Relaxed surfaces of ThFe4P2 (P42/mnm)

Miller indices refer to the conventional cell with roughly a = 7.4 Å, c = 3.7 Å. A slab's termination, or an adsorbate's site, needn't be the most stable one. Unless it was free, the lattice is the bulk crystal's, which may come from another functional.

A (110) slab (16 Fe, 8 P and 4 Th atoms, net moment 39.7 μB), relaxed in r2SCAN with the first 12 atoms held:
28
Lattice="3.7493 0 0 0 10.4072 0 0 0 24.6829" pbc="T T F"
P 0 0 10.058
Fe 1.875 1.344 10.776
P 0 5.204 10.766
Fe 1.875 9.063 10.776
Fe 0 2.966 11.669
Fe 0 7.441 11.669
Th 0 0 13.014
P 1.875 2.248 13.014
Th 1.875 5.204 13.014
P 1.875 8.16 13.014
Fe 0 2.966 14.358
Fe 0 7.441 14.358
Th 1.875 0 7.878
P 1.875 2.961 7.864
Th 0 5.204 7.869
P 1.875 7.446 7.864
Fe 0 2.218 9.14
Fe 0 8.189 9.14
Fe 1.875 3.89 10.071
Fe 1.875 6.517 10.071
Fe 1.875 1.291 15.27
Fe 1.875 9.116 15.27
P 0 5.204 15.417
Fe 1.875 3.809 15.873
Fe 1.875 6.598 15.873
P 0 0 16.118
Fe 0 2.292 16.59
Fe 0 8.116 16.59

A (100) slab (16 Fe, 8 P and 4 Th atoms, net moment 40.9 μB), relaxed in r2SCAN:
28
Lattice="3.7493 0 0 0 7.359 0 0 0 29.837" pbc="T T F"
P 0 5.592 7.931
Fe 1.875 6.854 8.143
Fe 0 0.797 8.982
Th 1.875 3.726 9.224
Fe 0 6.091 10.187
Fe 1.875 0.607 10.573
P 0 2.123 10.916
P 1.875 5.692 11.509
Fe 0 4.258 11.879
Fe 1.875 2.553 12.4
Th 0 7.357 13.055
Fe 1.875 4.835 13.735
Fe 0 3.088 14.217
P 1.875 1.624 14.631
P 0 5.304 15.206
Fe 1.875 6.767 15.62
Fe 0 1.156 16.102
Th 1.875 3.677 16.782
Fe 0 6.232 17.437
Fe 1.875 0.578 17.958
P 0 2.012 18.328
P 1.875 5.802 18.921
Fe 0 4.286 19.264
Fe 1.875 2.412 19.65
Th 0 0.047 20.613
Fe 1.875 4.476 20.855
Fe 0 3.175 21.694
P 1.875 1.912 21.906

A (211) slab (40 Fe, 20 P and 10 Th atoms, net moment 100.5 μB), relaxed in r2SCAN:
70
Lattice="8.2591 0 0 -3.4041 9.9396 0 0 0 27.1335" pbc="T T F"
P 4.242 1.787 7.878
Fe 2.218 9.773 8.099
P 0.087 1.416 8.228
Fe 3.335 7.446 8.276
Fe 2.13 2.753 8.52
Th -1.02 9.575 8.492
Th 4.847 4.52 8.564
P 1.147 7.694 8.698
Fe -0.184 3.724 8.784
Fe 1.673 5.368 8.753
Fe -0.704 6.304 9.114
Fe 6.256 1.845 9.237
P 5.453 7.337 9.195
Fe 4.256 9.404 9.479
Fe 3.894 1.897 10.272
P 2.64 3.979 10.445
Fe 1.787 9.555 10.42
P 6.653 3.61 10.722
Fe 0.43 4.931 10.881
Fe 0.106 7.595 11.007
Th 0.724 1.786 11.1
Fe 6.211 5.947 11.135
Th 3.159 6.79 11.063
Fe -2.339 8.509 11.279
P -0.397 9.901 11.379
Fe 4.567 3.964 11.748
P 3.765 9.54 11.843
Fe 5.893 1.672 11.95
Fe 2.138 4.144 12.8
P 0.882 6.217 12.826
Fe 3.46 1.83 12.878
P 4.991 5.829 13.188
Fe -1.282 7.178 13.279
Fe -1.654 9.793 13.486
Th -0.977 4.013 13.567
Fe 4.556 8.172 13.647
Th 1.451 8.982 13.567
Fe 7.587 0.847 13.854
P 1.315 2.196 13.945
P 5.424 1.808 14.307
Fe 4.168 3.881 14.333
Fe 2.846 6.195 14.255
Fe 0.413 6.353 15.184
P -0.863 8.425 15.291
Fe 1.739 4.061 15.386
P 3.299 8.064 15.754
Fe -3.018 9.456 15.855
Fe 0.095 2.078 15.999
Th 5.582 6.239 16.034
Fe 6.2 0.43 16.126
Th 3.147 1.235 16.07
Fe 5.876 3.094 16.252
P -0.347 4.415 16.411
P 3.666 4.046 16.688
Fe 1.115 8.41 16.713
Fe 2.412 6.128 16.861
Fe -1.354 8.561 17.654
P 0.853 0.688 17.939
Fe 0.05 6.18 17.896
Fe 7.01 1.721 18.019
Fe 6.49 4.302 18.35
P 5.159 0.331 18.436
Fe 4.632 2.658 18.38
Th 1.459 3.505 18.57
Fe 4.176 5.272 18.613
Th 3.922 8.39 18.641
Fe 2.971 0.579 18.858
P -2.04 6.609 18.906
Fe 0.684 8.192 19.034
P 2.064 6.238 19.256

A (221) slab (40 Fe, 20 P and 10 Th atoms, net moment 100.4 μB), relaxed in r2SCAN with the first 23 atoms held:
70
Lattice="10.4072 0 0 5.2036 9.1272 0 0 0 26.0167" pbc="T T F"
Fe 2.966 2.314 11.052
Fe 7.441 2.314 11.052
Fe 9.063 8.977 11.315
Fe 11.752 8.977 11.315
P 5.204 1.799 11.794
Th 10.407 6.161 12.085
P 10.407 1.395 12.376
Fe 9.063 3.345 12.855
Fe 11.752 3.345 12.855
Fe 2.238 0.88 13.118
Fe 8.169 0.88 13.118
Fe 7.441 5.394 13.19
Fe 13.373 5.394 13.19
Th 5.204 7.701 13.154
P 8.16 7.701 13.154
P 12.655 7.701 13.154
Fe 3.859 2.93 13.453
Fe 6.548 2.93 13.453
P 5.204 4.879 13.932
Th 5.204 0.114 14.223
P 10.407 4.475 14.514
Fe 9.063 6.425 14.992
Fe 11.752 6.425 14.992
Th 5.204 8.978 7.961
P 5.204 4.399 8.063
P 2.217 1.596 8.743
P 8.19 1.596 8.743
Th 5.204 1.604 8.826
Fe 3.876 6.242 8.757
Fe 6.532 6.242 8.757
Fe 3.048 3.853 8.99
Fe 7.36 3.853 8.99
Fe 8.068 8.444 9.172
Fe 12.746 8.444 9.172
Fe 8.984 6.05 9.34
Fe 11.83 6.05 9.34
P 10.407 7.911 9.39
Th 10.407 3.196 9.856
P 5.204 7.513 10.309
Fe 1.317 0.386 10.712
Fe 9.09 0.386 10.712
Th 5.204 4.61 11.047
Fe 7.4 6.923 11.048
Fe 13.414 6.923 11.048
P 8.158 4.622 11.055
P 12.656 4.622 11.055
P 2.961 1.686 15.243
P 7.446 1.686 15.243
Th 10.407 1.67 15.275
Fe 8.169 3.989 15.251
Fe 12.645 3.989 15.251
Fe 7.398 8.501 15.271
Fe 13.416 8.501 15.271
Fe 3.899 5.923 15.603
Fe 6.508 5.923 15.603
P 5.204 7.849 16.147
Th 5.204 3.165 16.525
Fe 3.823 0.301 16.962
Fe 6.585 0.301 16.962
P 10.407 7.548 16.956
Fe 8.088 7 17.105
Fe 12.727 7 17.105
Fe 2.166 2.464 17.321
Fe 8.241 2.464 17.321
Fe 1.39 0.144 17.458
Fe 9.018 0.144 17.458
P 2.91 4.708 17.453
P 7.497 4.708 17.453
Th 10.407 4.723 17.515
P 10.407 1.919 18.246

A (201) slab (32 Fe, 16 P and 8 Th atoms, net moment 80.9 μB), relaxed in r2SCAN:
56
Lattice="7.359 0 0 0 10.5064 0 0 0 25.801" pbc="T T F"
P 5.279 4.269 8.097
Fe 4.612 1.97 8.174
Fe 4.227 9.908 8.159
Th 3.718 6.72 8.27
P 2.047 9.127 8.403
Fe 2.569 0.922 8.937
Fe 3.144 3.683 9.078
Fe 6.65 5.924 9.241
P 5.923 0.297 9.33
Fe 6.209 8.429 9.308
Th 0.062 2.745 9.497
P 1.532 5.269 9.572
Fe 1.179 7.573 10.022
Fe 0.673 10.095 10.047
Fe 4.905 4.447 10.499
Fe 4.316 1.851 10.556
P 5.175 6.829 10.771
Th 3.678 9.301 10.945
P 2.017 1.241 11.193
Fe 3.015 6.105 11.298
Fe 2.483 3.57 11.377
Fe 6.728 8.4 11.734
Fe 6.291 0.497 11.758
P 5.842 2.863 12.048
Th 0.041 5.361 12.201
P 1.63 7.791 12.416
Fe 1.121 10.157 12.701
Fe 0.63 2.282 12.814
Fe 4.309 4.507 12.987
Fe 4.8 7.138 13.1
P 5.309 9.504 13.385
Th 3.721 1.427 13.6
P 2.163 3.926 13.753
Fe 2.612 6.291 14.043
Fe 3.048 8.895 14.067
Fe 6.162 3.218 14.424
Fe 6.695 0.684 14.503
P 5.697 5.548 14.608
Th 7.357 7.994 14.856
P 1.496 10.466 15.03
Fe 0.636 4.937 15.245
Fe 1.226 2.342 15.302
Fe 4.353 7.2 15.754
Fe 4.859 9.722 15.779
P 5.212 1.52 16.229
Th 3.742 4.043 16.304
P 2.243 6.492 16.471
Fe 2.529 8.866 16.493
Fe 2.97 0.864 16.56
Fe 6.823 3.105 16.723
Fe 6.249 5.866 16.864
P 5.727 8.168 17.398
Th 0.039 0.068 17.531
Fe 0.932 4.819 17.627
Fe 0.547 7.387 17.642
P 1.599 2.519 17.704

A (110) slab (32 Fe, 16 P and 8 Th atoms, net moment 81.3 μB), relaxed in r2SCAN:
56
Lattice="3.7493 0 0 0 20.8145 0 0 0 26.0272" pbc="T T F"
P 1.875 7.368 7.723
Th 0 5.094 7.865
Th 1.875 10.268 7.979
P 1.875 2.95 8.123
Fe 0 8.069 9.039
Fe 0 2.103 9.171
Fe 0 12.523 9.436
Fe 0 18.529 9.488
Fe 1.875 6.63 10.001
P 0 20.796 9.965
P 0 10.179 10.085
Fe 1.875 14.139 10.094
Fe 1.875 4.002 10.196
Fe 1.875 17.003 10.159
P 0 15.612 10.628
Fe 1.875 1.411 10.679
P 0 5.392 10.743
Fe 1.875 9.033 10.813
Fe 1.875 11.666 10.759
Fe 1.875 19.536 10.789
Fe 0 3.126 11.661
Fe 0 7.564 11.699
Fe 0 13.434 11.702
Fe 0 17.832 11.735
Th 0 0.07 13.014
P 1.875 2.361 13.014
Th 1.875 5.352 13.014
P 1.875 8.261 13.014
Th 0 10.49 13.014
P 1.875 12.683 13.014
Th 1.875 15.631 13.014
P 1.875 18.618 13.014
Fe 0 7.564 14.328
Fe 0 13.434 14.325
Fe 0 17.832 14.293
Fe 0 3.126 14.366
Fe 1.875 9.033 15.214
Fe 1.875 19.536 15.238
Fe 1.875 1.411 15.348
P 0 5.392 15.284
Fe 1.875 11.666 15.268
P 0 15.612 15.399
Fe 1.875 4.002 15.832
P 0 10.179 15.943
Fe 1.875 14.139 15.933
Fe 1.875 17.003 15.868
Fe 1.875 6.63 16.026
P 0 20.796 16.063
Fe 0 18.529 16.539
Fe 0 12.523 16.591
Fe 0 2.103 16.857
Fe 0 8.069 16.989
P 1.875 2.95 17.904
Th 1.875 10.268 18.048
Th 0 5.094 18.163
P 1.875 7.368 18.304
